Relaxed structures: Ni(111) on Sc2O3(110) (bixbyite structure)

The metal film is strained to fit the substrate, and the learned potential PET-MAD placed it. DFT then relaxed the substrate's upper half and the film's two nearest planes, with the rest of the film rigid.

The substrate's slab alone (96 O and 64 Sc atoms), relaxed in r2SCAN+rVV10:
160
Lattice="8.4983 0 0 2.8328 16.0246 0 0 0 31.4642" pbc="T T F"
O 5.356 1.201 5.5
O 4.779 6.732 5.508
O 2.523 9.213 5.5
O 10.444 14.744 5.508
Sc 1.056 5.086 5.617
O 8.932 7.026 5.58
Sc 6.721 13.098 5.617
O 6.099 15.039 5.58
O 2.112 3.327 5.669
O 7.778 11.339 5.669
Sc 4.031 2.662 5.793
O 7.66 4.728 5.83
Sc 6.845 6.725 5.796
Sc 9.697 10.675 5.793
O 4.827 12.741 5.83
Sc 4.013 14.737 5.796
O 0.856 0.672 5.874
O 6.522 8.684 5.874
Sc 7.277 0.722 5.96
Sc 4.444 8.734 5.96
O 4.845 3.979 7
Sc 1.595 7.855 7.01
O 10.511 11.991 7
Sc 7.261 15.867 7.01
Sc 1.361 2.012 7.245
O 2.139 5.746 7.156
Sc 7.027 10.024 7.245
O 7.804 13.758 7.156
O 7.809 2.316 7.304
Sc 4.238 5.977 7.326
O 4.976 10.328 7.304
Sc 9.903 13.989 7.326
O 3.474 1.665 7.42
O 9.14 9.677 7.42
Sc 6.873 4.112 7.621
Sc 4.04 12.124 7.621
O 6.303 6.198 7.683
O 3.655 7.965 7.674
O 3.47 14.211 7.683
O 9.321 15.977 7.674
O 0.818 0.731 8.933
Sc 4.021 3.147 8.887
O 9.319 7.304 8.915
O 6.483 8.743 8.933
Sc 9.687 11.159 8.887
O 6.487 15.316 8.915
O 1.894 3.238 8.996
O 7.559 11.25 8.996
Sc 7.296 1.279 9.107
Sc 1.614 5.287 9.134
Sc 4.463 9.291 9.107
Sc 7.28 13.3 9.134
O 8.089 4.862 9.195
O 5.256 12.874 9.195
O 6.062 3.002 9.269
O 3.776 5.174 9.267
O 3.229 11.015 9.269
O 9.441 13.187 9.267
Sc 7.292 6.878 9.362
Sc 4.459 14.89 9.362
O 6.336 0.096 10.507
O 3.503 8.108 10.507
Sc 1.61 1.864 10.559
O 3.761 2.042 10.587
Sc 7.275 9.876 10.559
O 9.427 10.054 10.587
Sc 7.076 4.009 10.836
O 6.078 5.863 10.77
Sc 1.416 8.01 10.808
Sc 4.243 12.021 10.836
O 3.245 13.876 10.77
Sc 7.081 16.023 10.808
O 8.086 2.149 10.91
O 5.253 10.161 10.91
O 1.897 5.97 11.083
Sc 4.046 6.153 11.085
O 7.563 13.982 11.083
Sc 9.712 14.165 11.085
O 7.829 7.912 11.157
O 4.996 15.925 11.157
Sc 6.876 1.147 12.319
Sc 4.043 9.16 12.319
O 1.894 2.821 12.402
O 8.089 4.99 12.41
O 7.56 10.833 12.402
O 5.256 13.002 12.41
O 6.07 3.14 12.473
O 3.237 11.152 12.473
Sc 4.039 2.721 12.59
Sc 6.878 6.715 12.57
Sc 9.705 10.733 12.59
Sc 4.045 14.728 12.57
O 4.844 0.722 12.72
O 3.76 4.774 12.662
O 4.843 7.283 12.732
O 2.011 8.734 12.72
O 9.425 12.787 12.662
O 10.509 15.296 12.732
Sc 1.614 4.873 12.848
Sc 7.28 12.886 12.848
O 7.821 1.776 14.045
O 7.697 7.995 13.977
O 4.988 9.788 14.045
O 4.864 16.008 13.977
Sc 7.284 3.85 14.052
Sc 4.451 11.862 14.052
Sc 1.414 2.002 14.259
Sc 4.239 6.008 14.293
O 2.166 6.34 14.259
Sc 7.079 10.014 14.259
Sc 9.905 14.021 14.293
O 7.831 14.352 14.259
O 6.326 5.66 14.366
O 3.494 13.672 14.366
Sc 4.029 0.152 14.513
Sc 9.694 8.164 14.513
O 3.49 2.231 14.574
O 9.155 10.243 14.574
O 0.822 4.009 14.651
O 6.487 12.021 14.651
Sc 6.846 7.106 15.805
Sc 4.013 15.118 15.805
O 6.454 3.248 15.867
O 3.641 4.715 15.919
O 4.737 7.242 15.9
O 3.621 11.261 15.867
O 9.306 12.728 15.919
O 10.403 15.254 15.9
O 0.93 1.198 16.133
Sc 7.281 1.267 16.063
Sc 1.636 5.294 16.142
O 6.595 9.21 16.133
Sc 4.449 9.279 16.063
Sc 7.302 13.306 16.142
O 5.215 0.88 16.156
O 8.916 7.011 16.218
O 2.382 8.893 16.156
O 6.083 15.023 16.218
Sc 4.385 2.84 16.459
Sc 10.05 10.852 16.459
O 9.204 4.085 17.477
Sc 4.487 5.781 17.463
O 6.58 5.99 17.46
O 6.372 12.097 17.477
Sc 10.152 13.793 17.463
O 3.748 14.003 17.46
Sc 7.033 3.984 17.646
Sc 9.903 7.987 17.61
Sc 4.2 11.997 17.646
Sc 7.07 15.999 17.61
O 3.154 1.708 17.816
Sc 1.152 2.216 17.805
O 2.604 6.429 17.837
O 8.82 9.72 17.816
Sc 6.817 10.229 17.805
O 8.27 14.441 17.837
O 7.653 1.958 17.983
O 4.82 9.97 17.983
O 5.056 3.922 18.064
O 2.224 11.934 18.064

The strained film alone (104 Ni atoms), relaxed in r2SCAN+rVV10:
104
Lattice="8.4983 0 0 2.8328 16.0246 0 0 0 31.4642" pbc="T T F"
Ni 1.764 0.535 20.251
Ni 6.013 0.535 20.251
Ni 3.943 1.767 20.251
Ni 8.193 1.767 20.251
Ni 1.873 3 20.251
Ni 6.122 3 20.251
Ni 4.052 4.233 20.251
Ni 8.301 4.233 20.251
Ni 1.982 5.465 20.251
Ni 6.231 5.465 20.251
Ni 4.161 6.698 20.251
Ni 8.41 6.698 20.251
Ni 2.091 7.931 20.251
Ni 6.34 7.931 20.251
Ni 4.27 9.163 20.251
Ni 8.519 9.163 20.251
Ni 2.2 10.396 20.251
Ni 6.449 10.396 20.251
Ni 4.379 11.629 20.251
Ni 8.628 11.629 20.251
Ni 2.309 12.861 20.251
Ni 6.558 12.861 20.251
Ni 4.488 14.094 20.251
Ni 8.737 14.094 20.251
Ni 6.667 15.327 20.251
Ni 10.916 15.327 20.251
Ni 3.185 0.566 22.23
Ni 7.434 0.566 22.23
Ni 1.115 1.798 22.23
Ni 5.364 1.798 22.23
Ni 3.294 3.031 22.23
Ni 7.543 3.031 22.23
Ni 1.224 4.264 22.23
Ni 5.473 4.264 22.23
Ni 3.403 5.496 22.23
Ni 7.652 5.496 22.23
Ni 1.333 6.729 22.23
Ni 5.582 6.729 22.23
Ni 3.512 7.962 22.23
Ni 7.761 7.962 22.23
Ni 5.691 9.194 22.23
Ni 9.94 9.194 22.23
Ni 3.621 10.427 22.23
Ni 7.87 10.427 22.23
Ni 5.8 11.66 22.23
Ni 10.049 11.66 22.23
Ni 3.73 12.892 22.23
Ni 7.979 12.892 22.23
Ni 5.909 14.125 22.23
Ni 10.158 14.125 22.23
Ni 3.839 15.358 22.23
Ni 8.088 15.358 22.23
Ni 0.358 0.596 24.217
Ni 4.607 0.596 24.217
Ni 2.537 1.829 24.217
Ni 6.786 1.829 24.217
Ni 4.716 3.061 24.217
Ni 8.965 3.061 24.217
Ni 2.646 4.294 24.217
Ni 6.895 4.294 24.217
Ni 4.825 5.527 24.217
Ni 9.074 5.527 24.217
Ni 2.755 6.759 24.217
Ni 7.004 6.759 24.217
Ni 4.934 7.992 24.217
Ni 9.183 7.992 24.217
Ni 2.864 9.225 24.217
Ni 7.113 9.225 24.217
Ni 5.043 10.457 24.217
Ni 9.292 10.457 24.217
Ni 2.973 11.69 24.217
Ni 7.222 11.69 24.217
Ni 5.152 12.923 24.217
Ni 9.401 12.923 24.217
Ni 3.082 14.155 24.217
Ni 7.331 14.155 24.217
Ni 5.261 15.388 24.217
Ni 9.51 15.388 24.217
Ni 1.774 0.596 26.218
Ni 6.023 0.596 26.218
Ni 3.953 1.829 26.218
Ni 8.203 1.829 26.218
Ni 1.883 3.061 26.218
Ni 6.132 3.061 26.218
Ni 4.062 4.294 26.218
Ni 8.311 4.294 26.218
Ni 1.992 5.527 26.218
Ni 6.241 5.527 26.218
Ni 4.171 6.759 26.218
Ni 8.42 6.759 26.218
Ni 2.101 7.992 26.218
Ni 6.35 7.992 26.218
Ni 4.28 9.225 26.218
Ni 8.529 9.225 26.218
Ni 2.21 10.457 26.218
Ni 6.459 10.457 26.218
Ni 4.389 11.69 26.218
Ni 8.638 11.69 26.218
Ni 2.319 12.922 26.218
Ni 6.568 12.922 26.218
Ni 4.498 14.155 26.218
Ni 8.747 14.155 26.218
Ni 6.677 15.388 26.218
Ni 10.926 15.388 26.218
